Relaxed structures from a DFT study of Cd on Ga's site at the coherent twin boundary on (111) in GaSb (F-43m)

They can include metastable forms and reference structures, such as a clean host or a free molecule. Learned potentials proposed many of the starting structures, and made any amorphous part.

A guest at one site (CdGa119Sb120, charge -1), relaxed in r2SCAN:
240
Lattice="13.009 -7.5107 0 0 15.0215 0 0 0 35.4334" pbc="T T T"
Ga 0.002 0.001 0.002
Ga 4.336 0.001 0.003
Ga 2.169 3.755 0.002
Sb 6.498 -3.751 2.641
Sb 10.824 -3.745 2.612
Sb 8.666 0.004 2.641
Sb 6.522 3.765 2.612
Sb 10.848 3.759 2.641
Sb 0 7.503 2.641
Sb 4.337 7.503 2.641
Sb 8.68 7.515 2.641
Sb 2.168 11.246 2.612
Sb 0.009 0.005 2.652
Sb 4.328 0.005 2.653
Sb 2.169 3.745 2.652
Ga 8.668 -5.001 3.522
Ga 12.977 -4.988 3.524
Ga 10.834 -1.25 3.522
Ga 6.497 -1.246 3.534
Ga 4.37 2.523 3.524
Ga 8.679 2.51 3.522
Ga 2.169 6.249 3.534
Ga 6.513 6.26 3.522
Ga 10.851 6.264 3.534
Ga 0.004 10.007 3.522
Ga 4.334 10.007 3.522
Ga 2.169 13.732 3.524
Sb 12.934 -4.964 6.146
Sb 4.411 2.547 6.146
Sb 2.168 13.683 6.146
Sb 6.487 -1.241 6.187
Sb 10.818 -1.233 6.175
Sb 8.701 2.515 6.175
Sb 13.004 2.473 6.175
Sb 2.169 6.238 6.187
Sb 6.528 6.278 6.175
Sb 10.859 6.269 6.187
Sb 4.341 9.985 6.175
Sb 8.644 10.025 6.175
Ga 10.82 -6.228 7.043
Ga 12.973 -2.501 7.043
Ga 6.527 1.283 7.043
Ga 4.375 5.01 7.044
Ga 0.017 12.484 7.044
Ga 4.321 12.485 7.043
Ga 8.658 -2.494 7.056
Cd 2.169 1.252 7.082
Ga 10.842 1.252 7.061
Ga 8.689 5.017 7.055
Ga 2.169 8.745 7.055
Ga 6.505 8.763 7.061
Sb 10.851 -6.251 9.727
Sb 8.671 -2.503 9.733
Sb 13.007 -2.517 9.727
Sb 6.493 1.259 9.727
Sb 10.84 1.251 9.737
Sb 4.337 4.993 9.728
Sb 8.674 5.008 9.733
Sb 2.168 8.76 9.733
Sb 6.504 8.762 9.737
Sb 0.012 12.523 9.728
Sb 4.324 12.523 9.728
Sb 2.168 1.251 9.847
Ga 8.68 -5.011 10.616
Ga 10.846 -1.258 10.616
Ga 6.497 -1.249 10.607
Ga 8.664 2.5 10.616
Ga 2.167 6.251 10.607
Ga 6.497 6.253 10.616
Ga 10.846 6.262 10.607
Ga 0 10.022 10.616
Ga 4.334 10.022 10.616
Ga 2.167 -1.244 10.663
Ga 0.006 2.498 10.663
Ga 4.328 2.499 10.663
Sb 8.672 -5.004 13.275
Sb 12.991 -4.997 13.309
Sb 10.838 -1.253 13.275
Sb 6.501 -1.25 13.268
Sb 4.354 2.514 13.309
Sb 8.673 2.507 13.275
Sb 2.168 6.255 13.268
Sb 6.508 6.258 13.275
Sb 10.845 6.261 13.268
Sb 0.003 10.012 13.275
Sb 4.334 10.012 13.275
Sb 2.168 13.749 13.309
Ga 6.501 -3.754 14.153
Ga 10.828 -3.749 14.181
Ga 0 0 14.164
Ga 4.335 0 14.164
Ga 8.669 0.001 14.153
Ga 2.168 3.754 14.164
Ga 6.516 3.762 14.181
Ga 10.843 3.757 14.153
Ga 0 7.507 14.153
Ga 4.336 7.507 14.153
Ga 8.675 7.512 14.153
Ga 2.168 11.252 14.181
Sb 6.503 -3.755 16.813
Sb 10.833 -3.751 16.833
Sb 4.339 -0.001 16.822
Sb 8.671 0.001 16.813
Sb 2.168 3.758 16.822
Sb 6.513 3.76 16.833
Sb 10.842 3.756 16.813
Sb 0 7.509 16.814
Sb 4.336 7.509 16.813
Sb 8.674 7.511 16.814
Sb 13.007 7.51 16.822
Sb 2.168 11.256 16.833
Ga 10.839 -6.259 17.704
Ga 8.665 -2.5 17.708
Ga 13.008 -2.503 17.704
Ga 2.168 1.251 17.701
Ga 6.506 1.252 17.704
Ga 10.84 1.252 17.697
Ga 4.337 5.008 17.704
Ga 8.68 5.011 17.709
Ga 2.168 8.754 17.708
Ga 6.504 8.762 17.697
Ga -0.001 12.516 17.704
Ga 4.336 12.516 17.704
Sb 10.84 -6.259 20.36
Sb 4.337 -2.505 20.36
Sb 8.669 -2.501 20.363
Sb 2.168 1.252 20.358
Sb 6.506 1.251 20.36
Sb 10.841 1.252 20.355
Sb 0 5.008 20.36
Sb 4.337 5.008 20.36
Sb 8.677 5.009 20.363
Sb 2.168 8.758 20.363
Sb 6.505 8.762 20.355
Sb -0.001 12.517 20.36
Ga 8.671 -5.007 21.243
Ga 2.168 -1.253 21.242
Ga 6.502 -1.251 21.248
Ga 10.839 -1.251 21.243
Ga -0.001 2.503 21.242
Ga 4.336 2.503 21.242
Ga 8.673 2.504 21.243
Ga 2.168 6.256 21.248
Ga 6.505 6.259 21.243
Ga 10.842 6.26 21.248
Ga -0.001 10.013 21.243
Ga 4.336 10.013 21.243
Sb 8.672 -5.007 23.896
Sb 2.168 -1.252 23.895
Sb 6.504 -1.251 23.9
Sb 10.841 -1.251 23.896
Sb 0 2.504 23.895
Sb 4.337 2.504 23.895
Sb 8.673 2.504 23.896
Sb 2.168 6.258 23.9
Sb 6.505 6.259 23.896
Sb 10.842 6.26 23.9
Sb 0 10.014 23.896
Sb 4.337 10.014 23.896
Ga 6.504 -3.756 24.787
Ga 10.84 -3.756 24.786
Ga 0.001 0.001 24.786
Ga 4.334 0.001 24.786
Ga 8.673 0 24.787
Ga 2.168 3.753 24.786
Ga 6.504 3.755 24.786
Ga 10.841 3.754 24.787
Ga -0.001 7.51 24.787
Ga 4.337 7.51 24.787
Ga 8.672 7.511 24.787
Ga 2.168 11.266 24.786
Sb 6.505 -3.755 27.457
Sb 10.842 -3.755 27.458
Sb 0.003 0.001 27.456
Sb 4.335 0.001 27.456
Sb 8.674 0.001 27.457
Sb 2.169 3.754 27.456
Sb 6.505 3.756 27.458
Sb 10.842 3.755 27.457
Sb 0 7.511 27.457
Sb 4.337 7.511 27.457
Sb 8.673 7.511 27.457
Sb 2.169 11.267 27.458
Ga 8.674 -5.007 28.348
Ga 2.17 -1.251 28.349
Ga 10.842 -1.251 28.348
Ga 6.504 -1.25 28.343
Ga 0.002 2.504 28.349
Ga 4.338 2.504 28.349
Ga 8.674 2.504 28.348
Ga 2.17 6.258 28.343
Ga 6.506 6.26 28.348
Ga 10.844 6.261 28.343
Ga 0.001 10.015 28.348
Ga 4.338 10.015 28.348
Sb 8.673 -5.007 30.998
Sb 2.168 -1.251 30.998
Sb 10.841 -1.252 30.998
Sb 6.501 -1.25 30.99
Sb 0.001 2.503 30.998
Sb 4.336 2.503 30.998
Sb 8.673 2.504 30.998
Sb 2.168 6.254 30.99
Sb 6.505 6.259 30.998
Sb 10.845 6.261 30.99
Sb 0 10.014 30.998
Sb 4.336 10.014 30.998
Ga 10.842 -6.259 31.883
Ga 4.337 -2.502 31.883
Ga 8.668 -2.5 31.875
Ga 2.169 1.252 31.889
Ga 6.504 1.252 31.884
Ga 10.842 1.252 31.885
Ga 0.001 5.007 31.884
Ga 4.336 5.007 31.884
Ga 8.679 5.011 31.875
Ga 2.169 8.756 31.875
Ga 6.505 8.763 31.885
Ga 0.001 12.519 31.884
Sb 10.844 -6.257 34.534
Sb 4.334 -2.501 34.534
Sb 8.661 -2.497 34.524
Sb 2.169 1.252 34.541
Sb 6.502 1.253 34.534
Sb 10.841 1.252 34.538
Sb 0.001 5.004 34.534
Sb 4.336 5.004 34.534
Sb 8.685 5.014 34.523
Sb 2.168 8.749 34.524
Sb 6.505 8.763 34.538
Sb 0.003 12.52 34.534
Ga 6.5 -3.753 35.423
Ga 10.827 -3.747 35.403
Ga 8.67 0.004 35.423
Ga 6.52 3.764 35.403
Ga 10.847 3.758 35.423
Ga 0 7.506 35.423
Ga 4.338 7.506 35.423
Ga 8.678 7.514 35.423
Ga 2.169 11.25 35.403

A guest at one site (CdGa119Sb120, charge -1), relaxed in r2SCAN:
240
Lattice="13.009 -7.5107 0 0 15.0215 0 0 0 35.4334" pbc="T T T"
Sb 10.837 -3.752 2.633
Sb 0.002 0.001 2.641
Sb 4.336 0.005 2.648
Sb 8.671 0.001 2.641
Sb 13.004 0.002 2.633
Sb 2.173 3.752 2.648
Sb 6.5 3.752 2.648
Sb 10.845 3.759 2.633
Sb 4.336 7.509 2.641
Sb 8.678 7.512 2.633
Sb 2.169 11.261 2.633
Sb 6.504 11.261 2.633
Ga 8.673 -5.007 3.523
Ga 13.003 -5.002 3.52
Ga 6.504 -1.26 3.52
Ga 10.84 -1.25 3.528
Ga 8.679 2.509 3.52
Ga 2.161 6.262 3.52
Ga 6.513 6.262 3.52
Ga 10.843 6.26 3.528
Ga 0.001 10.014 3.523
Ga 4.337 10.012 3.528
Ga 2.17 13.762 3.52
Ga 4.337 2.504 3.568
Sb 8.673 -5.007 6.173
Sb 13.001 -5.004 6.164
Sb 6.506 -1.26 6.164
Sb 10.842 -1.253 6.179
Sb 4.336 2.503 6.217
Sb 8.681 2.507 6.164
Sb 2.162 6.264 6.164
Sb 6.511 6.264 6.164
Sb 10.84 6.258 6.179
Sb 0 10.014 6.173
Sb 4.336 10.016 6.179
Sb 2.167 13.761 6.164
Ga 10.839 -6.257 7.067
Ga 4.337 -2.501 7.071
Ga 8.674 -2.506 7.067
Ga 2.141 1.236 7.064
Ga 6.533 1.236 7.064
Ga 10.844 1.253 7.067
Ga 0.003 5.006 7.071
Ga 4.337 5.04 7.064
Ga 8.671 5.006 7.071
Ga 2.167 8.764 7.067
Ga 6.507 8.764 7.067
Ga 0 12.516 7.067
Sb 4.335 -2.484 9.742
Sb 8.694 -2.524 9.738
Sb 2.087 1.205 9.703
Sb 6.585 1.205 9.703
Sb 10.87 1.243 9.738
Sb 0.017 4.996 9.742
Sb 8.654 4.996 9.742
Sb 12.986 4.986 9.738
Sb 4.336 5.1 9.703
Sb 2.161 8.791 9.739
Sb 6.511 8.792 9.738
Sb 10.811 8.753 9.738
Ga 8.672 -5.007 10.626
Ga 12.986 -5.037 10.605
Ga 6.538 -1.257 10.605
Ga 10.855 -1.261 10.614
Cd 4.335 2.503 10.625
Ga 8.693 2.474 10.605
Ga 10.823 6.249 10.614
Ga 2.181 6.29 10.605
Ga 6.489 6.291 10.605
Ga -0.001 10.014 10.626
Ga 4.335 10.031 10.614
Ga 2.131 13.765 10.605
Sb 8.673 -5.007 13.28
Sb 10.843 -1.253 13.272
Sb 2.175 -1.244 13.268
Sb 6.497 -1.243 13.268
Sb 0.011 2.506 13.268
Sb 8.662 2.506 13.268
Sb 2.172 6.248 13.268
Sb 6.501 6.248 13.268
Sb 10.839 6.258 13.272
Sb 0 10.014 13.28
Sb 4.336 10.017 13.272
Sb 4.336 2.504 13.377
Ga 0.002 0.001 14.148
Ga 8.67 0.001 14.148
Ga 4.336 7.507 14.148
Ga 10.85 -3.76 14.152
Ga 6.503 -3.745 14.152
Ga 4.336 0.01 14.194
Ga 2.176 3.75 14.194
Ga 6.495 3.75 14.194
Ga 10.831 3.751 14.152
Ga 0.008 7.504 14.152
Ga 8.664 7.504 14.152
Ga 2.169 11.276 14.152
Sb 10.841 -3.753 16.814
Sb 0.001 0.001 16.81
Sb 4.336 -0.021 16.844
Sb 8.672 0.001 16.81
Sb 13.007 -0.002 16.814
Sb 2.15 3.766 16.844
Sb 6.522 3.766 16.844
Sb 10.84 3.758 16.814
Sb 4.336 7.509 16.81
Sb 8.675 7.509 16.814
Sb 2.17 11.265 16.814
Sb 6.502 11.265 16.814
Ga 10.842 -6.258 17.694
Ga 8.67 -2.503 17.694
Ga 12.997 -2.498 17.72
Ga 2.168 1.252 17.701
Ga 6.503 1.252 17.701
Ga 10.839 1.253 17.694
Ga 4.336 5.006 17.701
Ga 8.683 5.013 17.72
Ga 2.167 8.76 17.694
Ga 6.504 8.76 17.694
Ga 0.001 12.518 17.694
Ga 4.336 12.505 17.72
Sb 10.841 -6.259 20.354
Sb 8.672 -2.503 20.354
Sb 13.001 -2.499 20.373
Sb 2.166 1.251 20.36
Sb 6.506 1.25 20.359
Sb 10.84 1.252 20.354
Sb 4.336 5.009 20.359
Sb 8.68 5.012 20.373
Sb 2.168 8.762 20.354
Sb 6.505 8.762 20.354
Sb 0.001 12.518 20.354
Sb 4.336 12.509 20.373
Ga 8.672 -5.008 21.238
Ga 13.007 -5.008 21.243
Ga 6.505 -1.253 21.243
Ga 10.833 -1.248 21.248
Ga 4.336 2.503 21.239
Ga 8.673 2.503 21.243
Ga 2.167 6.26 21.243
Ga 6.504 6.26 21.243
Ga 10.847 6.262 21.248
Ga -0.001 10.014 21.238
Ga 4.336 10.006 21.248
Ga 2.167 13.768 21.243
Sb 8.673 -5.007 23.894
Sb 2.167 -1.252 23.898
Sb 6.505 -1.252 23.898
Sb 10.837 -1.25 23.901
Sb -0.001 2.503 23.898
Sb 4.337 2.504 23.894
Sb 8.674 2.503 23.898
Sb 2.168 6.26 23.898
Sb 6.505 6.26 23.898
Sb 10.845 6.261 23.901
Sb 0 10.014 23.894
Sb 4.336 10.01 23.901
Ga 6.504 -3.757 24.785
Ga 10.84 -3.755 24.785
Ga 0.001 0.001 24.791
Ga 4.336 0 24.784
Ga 8.67 0.001 24.791
Ga 2.168 3.755 24.784
Ga 6.504 3.755 24.784
Ga 10.841 3.755 24.785
Ga -0.001 7.511 24.785
Ga 4.336 7.508 24.791
Ga 8.673 7.511 24.785
Ga 2.168 11.265 24.785
Sb 6.505 -3.755 27.458
Sb 10.841 -3.755 27.458
Sb 0.001 0.001 27.462
Sb 4.337 0.001 27.456
Sb 8.673 0.001 27.462
Sb 2.169 3.755 27.456
Sb 6.505 3.755 27.457
Sb 10.842 3.755 27.458
Sb 0.001 7.511 27.458
Sb 4.337 7.51 27.462
Sb 8.673 7.511 27.458
Sb 2.169 11.266 27.458
Ga 8.674 -5.007 28.347
Ga 2.171 -1.251 28.347
Ga 6.505 -1.251 28.347
Ga 10.843 -1.251 28.347
Ga 0.002 2.505 28.347
Ga 4.338 2.504 28.347
Ga 8.673 2.505 28.347
Ga 2.169 6.258 28.347
Ga 6.506 6.259 28.347
Ga 10.842 6.259 28.347
Ga 0.001 10.015 28.347
Ga 4.338 10.016 28.347
Sb 8.673 -5.007 30.997
Sb 2.169 -1.251 30.997
Sb 6.503 -1.251 30.997
Sb 10.842 -1.252 30.998
Sb 0.001 2.504 30.997
Sb 4.336 2.503 30.998
Sb 8.672 2.504 30.997
Sb 2.168 6.258 30.997
Sb 6.505 6.258 30.997
Sb 10.84 6.258 30.998
Sb 0 10.014 30.997
Sb 4.336 10.015 30.998
Ga 10.842 -6.258 31.881
Ga 4.337 -2.502 31.885
Ga 8.672 -2.503 31.881
Ga 2.169 1.252 31.885
Ga 6.505 1.252 31.885
Ga 10.84 1.252 31.881
Ga 0.001 5.007 31.885
Ga 4.337 5.007 31.885
Ga 8.672 5.007 31.885
Ga 2.169 8.762 31.881
Ga 6.505 8.762 31.881
Ga 0.001 12.519 31.881
Sb 10.843 -6.258 34.532
Sb 4.336 -2.502 34.537
Sb 8.671 -2.502 34.532
Sb 2.169 1.252 34.537
Sb 6.504 1.252 34.537
Sb 10.839 1.253 34.532
Sb 0.002 5.006 34.537
Sb 4.336 5.007 34.537
Sb 8.671 5.006 34.537
Sb 2.168 8.76 34.532
Sb 6.505 8.76 34.532
Sb 0.002 12.519 34.532
Ga 10.839 -3.753 35.417
Ga 0.001 0 35.423
Ga 4.337 0.003 35.429
Ga 8.673 0 35.423
Ga 13.007 0.001 35.417
Ga 2.171 3.755 35.429
Ga 6.503 3.754 35.429
Ga 10.844 3.758 35.417
Ga 4.337 7.511 35.423
Ga 8.676 7.512 35.417
Ga 2.169 11.263 35.417
Ga 6.505 11.263 35.417

A guest at one site (CdGa119Sb120, charge -1), relaxed in r2SCAN:
240
Lattice="13.009 -7.5107 0 0 15.0215 0 0 0 35.4334" pbc="T T T"
Sb 10.814 -3.745 2.639
Sb 4.337 -0.09 2.605
Sb 0.017 0.01 2.647
Sb 8.657 0.01 2.647
Sb 12.987 0.017 2.639
Sb 2.091 3.8 2.605
Sb 6.582 3.8 2.605
Sb 10.868 3.766 2.639
Sb 4.337 7.492 2.647
Sb 8.696 7.528 2.639
Sb 2.164 11.238 2.639
Sb 6.508 11.238 2.639
Ga 8.673 -5.007 3.516
Ga 12.989 -4.979 3.503
Ga 6.492 -1.283 3.503
Ga 10.826 -1.243 3.516
Cd 4.337 2.504 3.516
Ga 8.694 2.532 3.503
Ga 2.135 6.263 3.503
Ga 6.54 6.263 3.503
Ga 10.858 6.268 3.516
Ga 0.001 10.014 3.516
Ga 4.337 9.997 3.516
Ga 2.183 13.738 3.503
Sb 8.673 -5.007 6.173
Sb 10.839 -1.251 6.175
Sb 2.173 -1.241 6.168
Sb 6.5 -1.241 6.168
Sb 0.012 2.502 6.168
Sb 8.661 2.502 6.168
Sb 2.176 6.249 6.168
Sb 6.497 6.25 6.168
Sb 10.843 6.26 6.175
Sb 0 10.014 6.173
Sb 4.337 10.012 6.175
Sb 4.337 2.504 6.268
Ga 10.851 -6.252 7.054
Ga 4.337 -2.499 7.055
Ga 8.663 -2.499 7.054
Ga 2.18 1.258 7.098
Ga 6.495 1.259 7.098
Ga 10.833 1.259 7.054
Ga 0.004 5.005 7.055
Ga 4.337 4.995 7.098
Ga 8.67 5.006 7.055
Ga 2.168 8.752 7.054
Ga 6.507 8.752 7.054
Ga 0.011 12.523 7.054
Sb 10.84 -6.259 9.733
Sb 4.336 -2.502 9.736
Sb 8.672 -2.504 9.733
Sb 10.84 1.252 9.734
Sb 0.001 5.006 9.736
Sb 8.67 5.006 9.735
Sb 2.167 8.762 9.734
Sb 6.504 8.762 9.734
Sb 0 12.517 9.734
Sb 2.153 1.243 9.767
Sb 6.519 1.243 9.766
Sb 4.336 5.024 9.766
Ga 8.672 -5.008 10.619
Ga 13 -5.006 10.637
Ga 6.505 -1.26 10.637
Ga 10.841 -1.253 10.62
Ga 4.335 2.503 10.619
Ga 8.679 2.505 10.637
Ga 2.161 6.263 10.636
Ga 6.509 6.264 10.637
Ga 10.839 6.258 10.62
Ga -0.001 10.014 10.619
Ga 4.335 10.015 10.62
Ga 2.165 13.761 10.637
Sb 8.673 -5.007 13.276
Sb 13.005 -5.004 13.288
Sb 6.504 -1.257 13.288
Sb 10.84 -1.251 13.276
Sb 4.336 2.504 13.277
Sb 8.677 2.507 13.288
Sb 2.163 6.261 13.288
Sb 6.51 6.261 13.288
Sb 10.842 6.26 13.276
Sb 0 10.014 13.276
Sb 4.336 10.013 13.276
Sb 2.169 13.764 13.288
Ga 10.836 -3.753 14.166
Ga -0.001 0 14.163
Ga 4.336 0.001 14.164
Ga 8.672 0 14.162
Ga 13.004 0.002 14.166
Ga 2.169 3.754 14.164
Ga 6.503 3.754 14.164
Ga 10.845 3.758 14.166
Ga 4.336 7.511 14.162
Ga 8.677 7.513 14.166
Ga 2.168 11.261 14.166
Ga 6.504 11.261 14.166
Sb 10.838 -3.754 16.821
Sb 0 0 16.819
Sb 4.336 0 16.82
Sb 8.673 0 16.819
Sb 13.007 0.001 16.821
Sb 2.168 3.755 16.82
Sb 6.505 3.755 16.82
Sb 10.843 3.757 16.821
Sb 4.336 7.511 16.819
Sb 8.675 7.512 16.821
Sb 2.168 11.263 16.821
Sb 6.505 11.263 16.821
Ga 10.842 -6.258 17.706
Ga 8.671 -2.503 17.706
Ga 13.008 -2.503 17.703
Ga 2.168 1.251 17.704
Ga 6.504 1.251 17.704
Ga 10.839 1.252 17.706
Ga 4.336 5.007 17.704
Ga 8.673 5.007 17.703
Ga 2.167 8.76 17.706
Ga 6.504 8.76 17.706
Ga 0.001 12.518 17.706
Ga 4.336 12.517 17.703
Sb 10.842 -6.259 20.361
Sb 4.336 -2.504 20.357
Sb 8.672 -2.503 20.361
Sb 2.168 1.252 20.359
Sb 6.505 1.252 20.359
Sb 10.84 1.252 20.361
Sb -0.001 5.007 20.357
Sb 4.336 5.007 20.359
Sb 8.673 5.007 20.357
Sb 2.168 8.762 20.361
Sb 6.505 8.762 20.36
Sb 0.001 12.518 20.361
Ga 8.672 -5.008 21.244
Ga 2.169 -1.252 21.244
Ga 6.503 -1.252 21.244
Ga 10.84 -1.252 21.245
Ga 0 2.504 21.244
Ga 4.336 2.503 21.244
Ga 8.672 2.505 21.244
Ga 2.167 6.258 21.244
Ga 6.505 6.257 21.244
Ga 10.84 6.259 21.245
Ga -0.001 10.014 21.244
Ga 4.336 10.014 21.245
Sb 8.673 -5.007 23.896
Sb 2.17 -1.252 23.895
Sb 6.503 -1.252 23.895
Sb 10.841 -1.252 23.896
Sb 0.001 2.505 23.895
Sb 4.337 2.504 23.896
Sb 8.672 2.505 23.895
Sb 2.167 6.258 23.895
Sb 6.506 6.258 23.895
Sb 10.841 6.259 23.896
Sb 0 10.014 23.896
Sb 4.337 10.014 23.896
Ga 6.504 -3.756 24.787
Ga 10.84 -3.756 24.787
Ga 0.001 0.001 24.782
Ga 4.336 0 24.788
Ga 8.67 0.001 24.782
Ga 2.168 3.755 24.788
Ga 6.503 3.755 24.788
Ga 10.841 3.755 24.787
Ga 0 7.511 24.787
Ga 4.336 7.508 24.782
Ga 8.672 7.511 24.787
Ga 2.167 11.266 24.787
Sb 0.005 0.003 27.449
Sb 8.669 0.003 27.449
Sb 4.337 7.507 27.449
Sb 6.505 -3.755 27.457
Sb 10.842 -3.755 27.457
Sb 4.337 0.001 27.457
Sb 2.17 3.755 27.457
Sb 6.505 3.755 27.457
Sb 10.842 3.756 27.457
Sb 0.001 7.511 27.457
Sb 8.674 7.511 27.457
Sb 2.169 11.266 27.457
Ga 8.674 -5.006 28.349
Ga 2.17 -1.25 28.347
Ga 6.506 -1.25 28.347
Ga 10.836 -1.247 28.339
Ga 0.002 2.504 28.347
Ga 8.673 2.504 28.347
Ga 2.17 6.259 28.347
Ga 6.505 6.259 28.347
Ga 10.849 6.263 28.339
Ga 0.001 10.015 28.349
Ga 4.338 10.008 28.339
Ga 4.338 2.504 28.353
Sb 8.673 -5.007 30.998
Sb 2.171 -1.25 30.995
Sb 6.502 -1.25 30.995
Sb 10.829 -1.245 30.984
Sb 0.003 2.505 30.995
Sb 4.337 2.504 31.002
Sb 8.67 2.505 30.995
Sb 2.169 6.256 30.995
Sb 6.504 6.256 30.995
Sb 10.853 6.266 30.984
Sb 0 10.014 30.998
Sb 4.337 10 30.984
Ga 10.845 -6.255 31.883
Ga 8.668 -2.502 31.883
Ga 12.995 -2.495 31.862
Ga 2.17 1.253 31.896
Ga 6.504 1.253 31.896
Ga 10.838 1.256 31.883
Ga 4.337 5.007 31.896
Ga 8.688 5.016 31.862
Ga 2.168 8.758 31.883
Ga 6.506 8.758 31.883
Ga 0.006 12.52 31.883
Ga 4.337 12.501 31.862
Sb 10.847 -6.255 34.535
Sb 8.666 -2.5 34.535
Sb 12.991 -2.493 34.504
Sb 2.177 1.257 34.546
Sb 6.496 1.257 34.546
Sb 10.835 1.256 34.535
Sb 4.337 4.997 34.546
Sb 8.691 5.018 34.504
Sb 2.168 8.755 34.535
Sb 6.505 8.755 34.535
Sb 0.007 12.521 34.535
Sb 4.337 12.497 34.504
Ga 10.837 -3.749 35.417
Ga 0.009 0.005 35.426
Ga 4.337 -0.039 35.416
Ga 8.665 0.005 35.426
Ga 13.002 0.001 35.417
Ga 2.135 3.776 35.416
Ga 6.54 3.775 35.416
Ga 10.846 3.762 35.417
Ga 4.337 7.502 35.426
Ga 8.682 7.512 35.417
Ga 2.172 11.259 35.417
Ga 6.502 11.259 35.417
